Relaxed structures from a DFT study of a Si dangling bond (backed by three Si) near the interface of Al2O3 on Si(001)

They can include metastable forms and reference structures, such as a clean host or a free molecule. Learned potentials proposed many of the starting structures, and made any amorphous part.

A periodic cell (Al108H7O186Si208, charge +1), relaxed in HSE06:
509
Lattice="10.8885 10.8885 0 -10.8885 10.8885 0 0.0498 0.3116 31.9149" pbc="T T T"
O 1.41 4.225 0.096
O -6.879 7.101 0.123
O 4.005 7.107 0.143
O 1.404 15.118 0.09
Si -2.527 2.606 0.547
Si 0.206 5.29 0.541
Si -5.801 5.934 0.533
Si 5.042 5.909 0.526
Si -4.893 10.424 0.502
Si 5.909 10.51 0.537
Si -2.53 13.473 0.548
Si 0.204 16.182 0.545
Si -0.195 0.496 0.669
Si 2.531 3.175 0.715
Si -7.872 8.256 0.728
Si 2.991 8.255 0.728
Si -3.165 8.769 0.662
Si -0.208 11.355 0.676
Si 2.527 14.075 0.723
Si 7.571 8.893 1.143
Si -4.109 6.984 1.85
Si 1.347 6.96 1.82
Si -4.023 12.223 1.838
Si 1.369 17.842 1.815
Si -1.353 4.182 1.897
Si 6.775 6.887 1.887
Si -1.407 9.717 1.887
Si 9.564 9.725 1.935
Si 6.85 12.273 1.851
Si -1.344 15.05 1.892
Si 1.417 1.55 1.998
Si 4.085 4.327 1.992
Si -6.59 9.672 2.004
Si 4.242 9.694 2.016
Si 1.397 12.449 1.986
Si 4.083 15.242 1.979
Si -2.711 5.607 3.181
Si 0.013 8.328 3.185
Si -5.373 13.721 3.157
Si 5.489 13.754 3.171
Si -2.677 16.455 3.22
Si 0.056 19.186 3.219
Si -0.013 2.87 3.335
Si 2.689 5.661 3.311
Si -8.049 11.037 3.251
Si 2.801 11.064 3.269
Si -0.016 13.754 3.349
Si 2.694 16.551 3.325
Si -5.361 8.273 3.387
Si 5.525 8.317 3.384
Si -2.692 11.034 3.358
Si 8.167 11.045 3.364
Si -4.048 4.229 4.559
Si -1.347 6.969 4.571
Si -9.462 9.677 4.58
Si 1.397 9.675 4.57
Si -6.74 12.431 4.607
Si 4.14 12.44 4.612
Si -4.048 15.089 4.571
Si -1.337 17.852 4.592
Si -1.325 1.511 4.701
Si 1.37 4.254 4.654
Si -6.794 6.962 4.685
Si 4.095 6.951 4.675
Si -4.017 9.648 4.712
Si 6.871 9.657 4.738
Si -1.339 12.392 4.701
Si 1.37 15.142 4.656
Si 0.066 0.125 5.977
Si -2.713 2.898 5.991
Si 2.763 2.881 5.972
Si -5.408 5.568 5.966
Si 0.01 5.625 5.979
Si 5.489 5.565 5.96
Si -8.14 8.337 6.007
Si -2.654 8.293 6.025
Si 2.746 8.347 5.986
Si 8.24 8.29 6.034
Si 0.059 11.019 5.983
Si -5.405 11.053 5.998
Si 5.472 11.066 6.008
Si -2.704 13.777 6.006
Si 2.758 13.774 5.983
Si 0.018 16.505 5.997
Si 1.408 1.507 7.337
Si 4.123 4.232 7.33
Si -1.333 4.251 7.344
Si -4.048 6.929 7.343
Si 6.84 6.927 7.347
Si 1.396 6.969 7.343
Si 1.406 12.392 7.341
Si 4.125 15.122 7.337
Si -6.776 9.693 7.356
Si -1.29 9.671 7.353
Si 4.106 9.691 7.354
Si 9.603 9.674 7.356
Si -4.049 12.408 7.369
Si 6.842 12.417 7.367
Si -1.336 15.138 7.355
Si 1.393 17.86 7.358
Si 0.03 2.868 8.691
Si -2.685 5.595 8.719
Si 2.773 5.597 8.688
Si -5.405 8.312 8.696
Si 0.055 8.331 8.717
Si 5.48 8.313 8.694
Si -8.138 11.036 8.717
Si -2.657 11.037 8.702
Si 2.749 11.036 8.72
Si 8.231 11.042 8.7
Si -5.417 13.779 8.706
Si 0.03 13.755 8.697
Si 5.471 13.78 8.711
Si -2.684 16.485 8.726
Si 2.774 16.485 8.695
Si 0.052 19.22 8.726
Si 1.402 4.234 10.033
Si -4.021 9.669 10.045
Si 6.867 9.671 10.043
Si -6.772 12.405 10.042
Si 4.119 12.402 10.044
Si 1.402 15.122 10.037
Si -1.317 1.512 10.091
Si -4.042 4.234 10.072
Si -6.753 6.946 10.072
Si 4.133 6.945 10.07
Si -1.321 6.983 10.053
Si -9.494 9.683 10.1
Si 1.394 9.68 10.099
Si -1.319 12.398 10.092
Si -4.045 15.122 10.072
Si -1.325 17.875 10.06
Si -2.712 2.863 11.442
Si 2.743 2.853 11.393
Si -5.353 5.617 11.446
Si 0.046 5.617 11.371
Si -8.126 8.299 11.425
Si -2.674 8.323 11.444
Si 2.762 8.298 11.424
Si 8.211 8.326 11.447
Si -5.367 11.07 11.366
Si 5.522 11.069 11.368
Si 2.744 13.74 11.394
Si -2.712 13.751 11.442
Si -5.355 16.505 11.445
Si 0.046 16.506 11.373
Si 0.029 0.145 11.48
Si 0.029 11.032 11.48
Si -1.347 4.295 12.704
Si -6.703 9.69 12.672
Si 4.186 9.688 12.672
Si -6.728 15.071 12.694
Si 4.162 15.071 12.694
Si -1.348 15.183 12.705
Si 1.404 1.523 12.815
Si 1.382 6.936 12.782
Si -4.059 12.378 12.834
Si 1.405 12.409 12.815
Si 6.831 12.378 12.835
Si 1.382 17.826 12.783
Si -3.983 6.966 12.855
Si -1.366 9.685 12.852
Si 9.522 9.688 12.853
Si -3.986 17.855 12.856
Si 2.823 5.522 14.01
Si 2.824 16.411 14.009
Si -0.049 2.946 14.059
Si -5.36 8.425 14.103
Si 5.527 8.424 14.105
Si -8.027 10.994 14.061
Si 2.862 10.993 14.061
Si -0.049 13.834 14.057
Si -2.607 5.573 14.226
Si -0.009 8.278 14.165
Si -5.437 13.759 14.167
Si 5.452 13.759 14.168
Si -2.608 16.462 14.226
Si -0.009 19.168 14.166
Si -2.738 11.041 14.272
Si 8.151 11.042 14.274
Si -6.732 6.969 15.259
Si 4.155 6.968 15.261
Si 1.442 4.192 15.36
Si -9.442 9.67 15.359
Si 1.446 9.669 15.359
Si 1.442 15.079 15.359
Si -1.391 1.659 15.517
Si -1.39 12.546 15.515
Si -4.049 15.088 15.527
Si 6.84 15.088 15.528
Si -6.786 12.369 15.553
Si 4.103 12.368 15.552
Si -1.286 6.943 15.68
Si -4.117 9.689 15.708
Si 6.771 9.689 15.709
Si -1.286 17.832 15.681
Si 0.467 0.604 16.396
Si 0.466 11.491 16.396
Si -5.187 5.906 16.642
Si 5.701 5.905 16.642
Si 2.676 8.133 16.615
Si -8.732 13.174 16.559
Si 2.157 13.174 16.559
Si 2.678 19.022 16.615
Si 0.521 5.805 16.759
Si 0.522 16.692 16.759
Si -2.91 8.108 17.021
Si -2.93 13.618 17.039
Si 7.957 13.618 17.041
Si -2.911 18.995 17.021
O 1.571 7.018 17.145
Si -5.287 11.327 17.085
Si 5.601 11.326 17.085
O 1.572 17.906 17.144
O -4.034 6.918 17.275
O -4.034 17.805 17.275
O -3.916 12.274 17.5
O 6.971 12.274 17.501
H 0.155 0.311 17.824
H 4.926 5.348 17.766
O -7.297 8.712 17.798
O 3.59 8.713 17.797
H 0.154 11.199 17.824
H 4.926 16.238 17.767
O 2.179 2.357 18.22
O 0.44 5.044 18.207
O 2.18 13.245 18.22
O 0.443 15.932 18.207
O -2.366 8.76 18.386
O 8.52 8.759 18.387
O -2.604 3.346 18.47
O -2.601 14.236 18.467
O -5.684 11.268 18.718
O 5.204 11.267 18.719
Al 1.067 3.625 19.247
Al 1.07 14.513 19.247
O -9.4 10.033 19.285
O 1.49 10.033 19.286
Al -9.275 11.741 19.281
Al 1.615 11.741 19.282
Al -3.857 11.779 19.401
Al 7.03 11.778 19.402
Al -7.157 8.264 19.455
Al 3.731 8.265 19.454
O 2.503 4.666 19.602
O -5.459 7.606 19.617
O 5.429 7.607 19.615
O -2.1 11.497 19.6
O 8.787 11.495 19.601
O 2.506 15.555 19.601
O 0.349 2.05 19.684
O 0.351 12.939 19.685
Al 1.163 6.043 19.755
O -5.476 15.587 19.827
O 5.416 15.586 19.829
Al 1.165 16.931 19.754
O -2.967 5.609 19.861
Al -2.238 9.635 19.927
Al 8.648 9.634 19.928
O -2.969 16.499 19.858
Al -4.628 6.149 20.05
O 2.246 7.473 19.998
Al -4.63 17.038 20.046
O 2.247 18.362 19.998
Al -3.253 3.773 20.143
O -0.196 7.199 20.095
Al -3.25 14.662 20.14
O -0.195 18.087 20.093
O -3.975 10.167 20.306
O 6.911 10.167 20.309
O -4.303 13.184 20.308
O 6.584 13.182 20.311
Al 0.856 8.778 20.353
Al -6.437 11.102 20.402
Al 4.451 11.101 20.403
Al 0.856 19.666 20.352
O -7.983 11.943 20.491
O 2.907 11.944 20.491
Al -1.053 1.597 20.625
Al 3.906 4.422 20.582
O 0.285 4.669 20.576
Al -1.052 12.486 20.626
Al 3.909 15.311 20.583
O 0.289 15.558 20.577
Al -1.767 6.63 20.7
O -6.597 9.409 20.684
O 4.29 9.407 20.685
Al -1.768 17.52 20.696
O -0.719 9.621 20.807
O -0.72 20.507 20.808
Al -4.86 8.722 20.96
Al 6.026 8.72 20.962
O -2.81 8.105 21.078
O -2.81 18.994 21.078
O -1.818 3.127 21.156
O -1.816 14.017 21.154
O -6.747 13.917 21.631
O 4.143 13.918 21.634
O -4.766 6.599 21.797
O 6.121 6.602 21.793
O -5.653 11.618 21.914
O 5.231 11.619 21.917
O -0.273 0.922 22.039
O 3.416 5.487 22.014
O -0.276 11.812 22.042
O 3.417 16.376 22.016
Al -0.45 4.436 22.141
O 1.378 9.195 22.11
Al -8.063 12.781 22.052
Al 2.829 12.78 22.054
Al -5.028 13.384 22.057
Al 5.86 13.383 22.061
O -3.95 14.939 22.051
O 6.937 14.937 22.054
Al -0.45 15.329 22.14
O 1.378 20.083 22.111
O -1.798 5.689 22.228
O -1.798 16.581 22.225
O 1.546 3.102 22.39
O 1.549 13.99 22.392
Al -0.24 10.028 22.515
Al -0.238 20.916 22.514
O -4.665 9.134 22.727
O 6.218 9.134 22.729
Al 4.665 6.46 22.753
Al 4.667 17.347 22.756
Al -2.679 8.44 22.88
Al 8.212 8.439 22.879
Al -4.214 10.927 22.902
Al 6.669 10.926 22.903
O -3.518 12.555 22.904
O 7.368 12.553 22.908
Al -2.556 3.113 22.962
Al 2.18 4.636 22.98
Al -2.555 14.004 22.959
Al 2.181 15.524 22.983
Al -3.657 5.57 23.094
O 0.725 5.595 23.053
Al -3.657 16.459 23.091
O 0.727 16.485 23.053
O -0.89 8.297 23.179
O -0.889 19.187 23.182
O -6.895 7.96 23.253
O 3.99 7.959 23.254
O -2.535 10.21 23.254
O 8.348 10.209 23.251
O -8.711 11.757 23.313
O 2.177 11.758 23.314
O -0.81 3.162 23.43
Al -8.454 8.755 23.402
Al 2.43 8.753 23.403
O -0.808 14.056 23.427
Al 0.44 1.803 23.494
Al 0.443 12.698 23.491
Al 0.021 6.985 23.938
Al 0.025 17.875 23.94
O -3.226 7.145 23.954
O -5.59 13.619 23.965
O 5.296 13.617 23.973
O -5.391 16.455 23.989
O 5.496 16.453 23.992
O -3.226 18.034 23.951
O -0.127 10.805 24.243
O -0.135 21.699 24.241
O -2.918 4.347 24.302
Al -5.9 9.171 24.268
Al 4.984 9.169 24.269
O -2.916 15.238 24.3
O 2.993 4.152 24.452
O -5.154 10.82 24.486
O 5.728 10.819 24.489
O 2.991 15.041 24.457
O 1.473 7.824 24.569
O 1.477 18.715 24.57
O -7.685 9.739 24.72
O 3.196 9.735 24.724
Al -6.125 15.09 24.704
Al 4.762 15.09 24.709
Al -1.742 10.466 24.834
Al 9.14 10.467 24.83
Al -8.738 11.316 25.066
Al 2.137 11.314 25.067
Al -5.799 12.306 25.077
Al 5.08 12.302 25.082
O 1.055 2.045 25.28
O 1.05 12.936 25.28
O -0.612 6.148 25.356
O -0.607 17.036 25.357
Al -2.004 5.067 25.582
Al -3.481 7.679 25.639
Al 7.407 7.677 25.635
O -5.168 8.292 25.642
O 5.72 8.292 25.643
Al -2 15.954 25.581
O -2.319 9.033 25.7
O 8.569 9.031 25.695
O -7.432 12.444 25.661
O 3.447 12.439 25.664
Al 2.347 3.122 25.836
Al 2.346 14.008 25.841
Al 2.016 8.44 26.183
O -2.334 11.471 26.189
O 8.543 11.466 26.189
Al 2.019 19.325 26.186
O -3.148 6.103 26.438
O -9.434 10.219 26.436
O 1.448 10.22 26.439
O -3.144 16.992 26.436
O -6.362 15.231 26.482
O 4.527 15.228 26.486
O 1.864 4.869 26.637
O -5.007 12.887 26.562
O 5.868 12.875 26.574
O 1.865 15.751 26.647
O 3.484 7.433 26.749
O 3.484 18.318 26.75
O -1.011 4.227 26.806
O -1.009 15.117 26.809
Al 0.284 5.754 26.919
Al 0.287 16.638 26.923
Al 3.433 5.702 27.054
Al 3.437 16.588 27.062
O 0.816 7.522 27.18
Al -3.526 12.246 27.179
Al 7.356 12.245 27.183
O 0.816 18.41 27.183
Al 8.24 9.755 27.346
Al -5.681 8.114 27.416
Al 5.206 8.114 27.415
Al -2.648 9.754 27.354
O -3.633 8.29 27.672
O 7.258 8.293 27.673
Al -10.465 10.865 27.731
Al 0.422 10.866 27.739
O -8.098 13.747 27.697
O 2.798 13.743 27.707
Al -6.132 13.751 27.68
Al 4.751 13.751 27.692
O -0.938 20.62 27.941
Al -1.217 2.984 27.981
O -0.938 9.729 27.95
Al -1.212 13.872 27.987
Al -3.259 6.593 28.16
O -3.821 10.882 28.226
O 7.071 10.882 28.235
O -2.919 13.533 28.166
O 7.966 13.533 28.165
Al -3.258 17.481 28.156
O -0.26 1.53 28.312
O -5.22 6.54 28.257
O 5.672 6.541 28.254
O -0.26 12.418 28.322
O -6.188 9.42 28.386
O 4.706 9.415 28.396
O -1.444 6.901 28.534
Al -0.233 8.141 28.475
O -1.448 17.794 28.543
Al -0.236 19.031 28.473
Al 1.917 4.208 28.735
O 0.508 5.239 28.684
Al 1.915 15.097 28.745
O 0.508 16.133 28.691
O 3.343 5.271 28.825
O -6.433 12.241 28.791
O 4.458 12.237 28.825
O 3.343 16.158 28.833
O -9.087 10.96 28.939
O 1.805 10.958 28.939
Al -8.16 12.438 28.939
Al 2.725 12.438 28.952
O -5.261 14.664 28.96
O 5.624 14.666 28.965
Al -5.418 10.745 29.127
Al 5.476 10.741 29.131
O -2.914 5.229 29.284
O -2.919 16.121 29.287
Al 5.02 5.396 29.402
Al 5.018 16.289 29.416
Al -3.575 14.525 29.525
Al 7.309 14.529 29.524
Al -1.068 5.418 29.613
Al -1.07 16.308 29.62
O -0.992 3.51 29.673
O -0.993 14.405 29.676
O 1.662 2.732 29.83
O 1.656 13.621 29.835
O 0.564 8.607 29.881
O 0.539 19.51 29.887
Al -0.002 2.098 30.131
Al -0.011 12.988 30.154
Al -9.491 9.964 30.376
Al 1.396 9.964 30.376
O -5.181 10.902 30.85
O 5.766 10.853 30.861
O -10.49 11.363 31.033
O 0.407 11.357 31.036
O -5.388 16.473 31.033
O 5.514 16.465 31.039
O -0.61 6.001 31.178
H -2.693 8.697 31.198
O -3.357 14.073 31.161
O 7.53 14.061 31.157
O -0.622 16.9 31.187
O -8.308 9.625 31.533
O 2.596 9.628 31.523
H -7.52 13.739 31.543
H 3.364 13.742 31.553
O -1.115 2.012 31.904
O -1.108 12.896 31.89
